Relaxed point defects in Bi2Ga4O9 (Pbam)

Each is one defect in a periodic cell, named by the atoms that it adds and removes. Nearby atoms may have rearranged, and its site needn't be the most stable one. Unless it was free, the lattice is the bulk crystal's, which may come from another functional.

F in place of one O atom (Bi8FGa16O35, atomic moments summing to 0.7 μB), loosely relaxed in r2SCAN:
60
Lattice="7.9643 0 5.9055 -7.9643 0 5.9055 0 -8.3118 5.9055" pbc="T T T"
Ga -0.058 -0.098 1.59
Ga 1.171 -2.807 2.991
O -1.102 -0.803 3.011
O 0.081 -4.21 3.462
O -2.976 -2.473 4.496
O 1.057 -1.673 4.47
Bi 1.346 -5.315 5.902
O -2.758 -4.789 5.904
O 2.707 -3.55 5.902
Bi -1.358 -2.739 5.903
Bi -5.271 -1.51 5.91
Bi 2.667 -1.352 5.902
O 6.897 -0.579 5.904
O -1.197 -0.53 5.904
O 2.907 -5.793 7.314
O -2.978 -2.47 7.308
O 4.821 -2.288 7.293
O -6.925 -1.758 7.337
O 1.059 -1.672 7.337
O -1.045 -6.679 7.355
Ga -3.945 -4.216 7.431
Ga 3.971 -4.102 7.439
O 0.079 -4.204 8.347
O 1.049 -7.57 8.819
Ga 2.79 -6.95 8.768
Ga -1.134 -5.493 8.811
O 5.085 -4.895 8.826
O -5.058 -3.425 8.81
Ga 1.171 -2.803 8.819
Ga -2.869 -1.367 8.823
O -1.101 -0.803 8.798
Ga -5.176 -6.947 8.946
O -2.881 -4.893 8.884
O 2.906 -3.425 8.904
Ga 5.092 -1.363 8.89
O -3.957 -8.258 9.288
Ga -0.057 -0.098 10.218
Ga -0.001 -8.297 10.297
Ga 4.021 -4.216 10.28
Ga -3.992 -4.101 10.274
O 6.919 -6.68 10.358
O -0.962 -6.512 10.38
O 2.994 -5.961 10.358
O -5.055 -5.794 10.401
O -3.139 -2.29 10.422
O 1.046 -1.749 10.375
F -6.711 -7.714 11.81
O 1.181 -7.737 11.808
Bi 5.38 -6.966 11.809
Bi -2.588 -6.865 11.804
Bi 1.42 -5.596 11.806
O -2.862 -4.652 11.809
O 2.846 -3.655 11.808
Bi -1.341 -2.817 11.812
O -0.965 -6.518 13.236
Ga -0.002 -8.297 13.321
O 2.99 -5.958 13.261
O -3.967 -8.27 14.332
O 1.049 -7.567 14.798
Ga -1.133 -5.498 14.804

Sn in place of one Ga atom (Bi8Ga15O36Sn, charge +1), loosely relaxed in r2SCAN:
60
Lattice="7.9643 0 5.9055 -7.9643 0 5.9055 0 -8.3118 5.9055" pbc="T T T"
Sn -0.048 0.001 1.526
Ga 1.173 -2.821 3.038
O -1.12 -0.791 3.048
O 0.006 -4.176 3.379
O -3.069 -2.344 4.467
O 1.032 -1.679 4.499
Bi 1.425 -5.524 5.787
O -2.838 -4.686 5.863
O 2.806 -3.623 5.86
Bi -1.443 -2.71 5.856
Bi -5.346 -1.441 5.894
O 6.72 -0.607 5.869
O -1.188 -0.537 5.947
Bi 2.611 -1.4 5.958
O -1.081 -6.52 7.334
O 2.962 -5.908 7.304
O 5.056 -2.51 7.301
O -3.028 -2.373 7.304
O 0.983 -1.774 7.33
Ga 3.986 -4.176 7.395
Ga -4.013 -4.136 7.398
O -6.945 -1.794 7.364
Ga 0.011 0 7.445
O 3.937 -0.035 8.393
O -2.934 -4.901 8.806
O -5.059 -3.399 8.85
O 2.908 -3.386 8.805
Ga 5.09 -1.389 8.778
O -1.065 -0.784 8.842
O 1.069 -7.517 8.925
Ga 2.83 -6.923 8.861
Ga -1.206 -5.493 8.902
O 5.03 -4.921 8.854
Ga 1.159 -2.806 8.874
Ga -2.818 -1.349 8.86
O 4.015 -8.266 9.144
O -0.024 -4.149 9.235
Ga -3.977 -4.171 10.247
O -4.949 -5.953 10.334
Ga 3.945 -4.131 10.254
O -2.956 -2.468 10.346
Ga -0.028 -0.005 10.26
Ga 0.007 -8.309 10.379
O -1.063 -6.626 10.382
O 6.895 -6.63 10.39
O 2.945 -5.848 10.376
O 1.049 -1.688 10.371
Bi -1.376 -2.846 11.709
O -6.788 -7.743 11.783
O 1.2 -7.736 11.848
Bi 5.249 -6.87 11.756
Bi 1.339 -5.538 11.77
O -2.787 -4.734 11.766
O 2.758 -3.578 11.777
Bi -2.584 -6.897 11.865
O 2.923 -5.829 13.205
O -0.995 -6.528 13.26
Ga 2.8 -6.968 14.674
O 1.053 -7.537 14.769
Ga -1.187 -5.506 14.815

Sn in place of one Ga atom (Bi8Ga15O36Sn, charge -1), loosely relaxed in r2SCAN:
60
Lattice="7.9643 0 5.9055 -7.9643 0 5.9055 0 -8.3118 5.9055" pbc="T T T"
Ga -0.104 -0.056 1.548
Ga 1.185 -2.781 3.057
O -1.069 -0.822 3.059
O -0.082 -4.059 3.368
O -3.075 -2.302 4.495
O 1.097 -1.657 4.536
Bi -1.381 -2.695 5.817
Bi 1.356 -5.505 5.897
O -2.803 -4.7 5.871
O 2.826 -3.616 5.902
O 6.771 -0.622 5.857
O -1.128 -0.486 5.929
Bi 2.636 -1.422 6.074
Bi -5.336 -1.304 6.093
O 3.004 -5.922 7.314
O -2.922 -2.346 7.348
O -1.369 -6.889 7.409
Ga 3.988 -4.19 7.436
Ga -3.923 -4.101 7.413
O 5.031 -2.498 7.353
O -7.013 -1.8 7.381
O 0.977 -1.714 7.403
O 0.151 -4.631 7.69
O 3.895 -0.086 8.347
Ga -1.143 -5.571 8.667
O 1.038 -7.562 8.844
Ga -5.097 -6.96 8.822
O -2.776 -4.746 8.826
O 2.888 -3.405 8.824
Ga 5.131 -1.347 8.809
Ga 2.774 -6.928 8.865
Ga 6.786 -5.484 8.932
O 5.031 -4.91 8.905
O -5.056 -3.449 8.868
Ga -2.76 -1.316 8.908
O -1.011 -0.713 8.91
O 4.023 -8.244 9.106
Sn 0.878 -3.041 9.05
Ga 0.058 -8.28 10.331
O -0.951 -6.479 10.329
Ga -3.939 -4.175 10.277
Ga 3.949 -4.081 10.294
O 6.942 -6.577 10.435
O -4.706 -6.024 10.371
O 2.867 -5.796 10.364
O -2.959 -2.422 10.401
O 1.352 -1.396 10.356
Bi 5.239 -6.954 11.699
Bi -2.557 -6.839 11.766
O -2.763 -4.698 11.819
O 2.812 -3.509 11.84
Bi -1.346 -2.785 11.796
O 1.237 -7.691 11.865
Bi 1.39 -5.508 11.886
O -6.853 -7.695 11.965
O 3.055 -5.841 13.225
O -1.003 -6.492 13.268
Ga 0.031 -8.254 13.374
O 1.063 -7.371 14.78
Ga 0.071 -8.236 16.252

Sn in place of one Ga atom (Bi8Ga15O36Sn, atomic moments summing to 0.7 μB), loosely relaxed in r2SCAN:
60
Lattice="7.9643 0 5.9055 -7.9643 0 5.9055 0 -8.3118 5.9055" pbc="T T T"
Ga 0.002 -0.014 1.542
Ga 1.174 -2.808 3.005
O -1.042 -0.84 2.952
O 0.018 -4.179 3.36
O -3.045 -2.352 4.438
Ga -0.025 -0.03 4.416
O 1.045 -1.695 4.49
Bi 1.386 -5.564 5.788
O 2.806 -3.551 5.846
Bi -1.399 -2.747 5.806
Bi 2.701 -1.34 5.82
O -2.791 -4.703 5.855
Bi -5.365 -1.426 5.944
O 6.768 -0.556 5.942
O -1.167 -0.576 5.988
O 2.909 -5.837 7.308
O -2.967 -2.433 7.283
O 4.95 -2.425 7.285
O -6.956 -1.786 7.348
O 1.245 -1.502 7.332
O -0.988 -6.536 7.388
Ga -3.981 -4.141 7.391
Ga 3.962 -4.145 7.379
Ga -5.141 -6.935 8.789
Ga 2.785 -6.944 8.812
O -2.894 -4.864 8.822
O 5.056 -4.876 8.817
O -5.043 -3.393 8.839
O 2.886 -3.435 8.831
Sn 0.942 -2.926 8.754
Ga -2.764 -1.345 8.785
Ga 5.148 -1.336 8.791
O -0.976 -0.842 8.837
O 1.051 -7.566 8.878
Ga -1.235 -5.608 8.99
O -0.018 -4.429 9.746
Ga -3.968 -4.156 10.259
Ga 3.98 -4.161 10.253
O -2.936 -2.395 10.332
O -1.214 -6.791 10.392
O 6.873 -6.654 10.392
O -4.926 -5.935 10.359
O 2.974 -5.904 10.353
O 1.032 -1.697 10.388
Bi 1.362 -5.514 11.749
O -6.79 -7.748 11.838
O 1.186 -7.692 11.771
O -2.803 -4.733 11.783
O 2.802 -3.588 11.763
Bi -1.389 -2.758 11.797
Bi 5.352 -6.896 11.921
Bi -2.653 -6.943 11.959
O 2.979 -5.835 13.203
Ga 0.064 -8.241 13.327
O -0.995 -6.536 13.275
O 4.063 -8.227 14.342
O -3.922 -8.258 14.465
O 1.062 -7.472 14.808
Ga -1.183 -5.513 14.831
Ga -0.004 -8.303 16.223
